Relaxed point defects in AgCuAl2O4 (P-6m2)

Each is one defect in a periodic cell, named by the atoms that it adds and removes. Nearby atoms may have rearranged, and its site needn't be the most stable one. Unless it was free, the lattice is the bulk crystal's, which may come from another functional.

One O vacancy (Ag16Al32Cu16O63), relaxed in HSE06:
127
Lattice="-11.4878 0 0 5.7439 -9.9488 0 0 0 11.7514" pbc="T T T"
Ag -1.444 -7.466 0.004
Ag 1.444 -7.466 0.004
Ag 0 -4.965 0.004
Ag 0 0 0.675
O -2.85 -9.936 2.112
O 2.85 -9.936 2.112
O -1.432 -7.459 2.114
O 1.432 -7.459 2.114
O -4.286 -7.449 2.112
O 4.286 -7.449 2.112
O -8.615 -4.974 2.11
O -5.744 -4.974 2.096
O -2.873 -4.974 2.11
O 0 -4.979 2.114
O -7.18 -2.487 2.096
O -4.308 -2.487 2.096
O -1.436 -2.512 2.112
O 1.436 -2.512 2.112
O -5.744 -0.001 2.11
Al -5.744 -6.626 3.033
Al -8.611 -1.661 3.033
Al -2.877 -1.661 3.033
Al -4.223 -9.071 3.083
Al -1.417 -9.118 3.062
Al 1.417 -9.118 3.062
Al 4.223 -9.071 3.083
Al -2.861 -6.616 3.062
Al 0 -6.633 3.063
Al 2.861 -6.616 3.062
Al -1.445 -4.163 3.062
Al 1.445 -4.163 3.062
Al -7.177 -4.144 3.056
Al -4.31 -4.144 3.056
Al 0 -1.757 3.083
Al -5.744 -1.661 3.056
O -5.744 -8.357 3.934
O -10.109 -0.796 3.934
O -1.378 -0.796 3.934
O -2.849 -8.277 4.036
O 0 -8.291 4.024
O 2.849 -8.277 4.036
O -7.173 -5.807 4.014
O -4.315 -5.807 4.014
O -1.437 -5.803 4.024
O 1.437 -5.803 4.024
O -8.616 -3.308 4.014
O -5.744 -3.316 4.007
O -2.872 -3.308 4.014
O 0 -3.343 4.036
O -7.187 -0.833 4.014
O -4.301 -0.833 4.014
Cu -5.744 -8.321 5.832
Cu -10.078 -0.814 5.832
Cu -1.41 -0.814 5.832
Cu -2.861 -8.284 5.894
Cu 0 -8.291 5.886
Cu 2.861 -8.284 5.894
Cu -7.175 -5.8 5.873
Cu -4.312 -5.8 5.873
Cu -1.436 -5.803 5.886
Cu 1.436 -5.803 5.886
Cu -8.61 -3.314 5.873
Cu -5.744 -3.316 5.871
Cu -2.877 -3.314 5.873
Cu 0 -3.329 5.894
Cu -7.179 -0.835 5.873
Cu -4.309 -0.835 5.873
O -5.744 -8.28 7.697
O -2.872 -8.29 7.74
O 0 -8.289 7.742
O 2.872 -8.29 7.74
O -7.182 -5.798 7.727
O -4.306 -5.798 7.727
O -1.434 -5.804 7.742
O 1.434 -5.804 7.742
O -8.612 -3.321 7.727
O -5.744 -3.316 7.728
O -2.875 -3.321 7.727
O 0 -3.317 7.74
O -10.043 -0.834 7.697
O -7.174 -0.83 7.727
O -4.314 -0.83 7.727
O -1.445 -0.834 7.697
Al -4.333 -9.134 8.7
Al -1.441 -9.122 8.693
Al 1.441 -9.122 8.693
Al 4.333 -9.134 8.7
Al -5.744 -6.636 8.673
Al -2.876 -6.636 8.693
Al 0 -6.633 8.702
Al 2.876 -6.636 8.693
Al -7.18 -4.145 8.687
Al -4.308 -4.145 8.687
Al -1.435 -4.14 8.693
Al 1.435 -4.14 8.693
Al -8.619 -1.656 8.673
Al -5.744 -1.658 8.687
Al -2.869 -1.656 8.673
Al 0 -1.629 8.7
O -7.174 -7.458 9.627
O -4.313 -7.458 9.627
O -8.614 -4.973 9.645
O -5.744 -4.974 9.636
O -2.874 -4.973 9.645
O -10.046 -2.484 9.627
O -7.18 -2.487 9.636
O -4.308 -2.487 9.636
O -1.441 -2.484 9.627
O -8.616 -0.006 9.627
O -5.744 -0.002 9.645
O -2.872 -0.006 9.627
O 0 0 9.627
O -1.438 -7.463 9.653
O 1.438 -7.463 9.653
O 0 -4.972 9.653
Ag -4.334 -7.508 11.73
Ag 4.334 -7.508 11.73
Ag -5.744 -4.985 11.737
Ag -2.872 -4.974 11.75
Ag 2.872 -4.974 11.75
Ag -7.189 -2.482 11.737
Ag -4.299 -2.482 11.737
Ag -1.409 -2.442 11.73
Ag 1.409 -2.442 11.73
Ag -8.669 0.001 11.73
Ag -5.744 -0.001 11.75
Ag -2.819 0.001 11.73
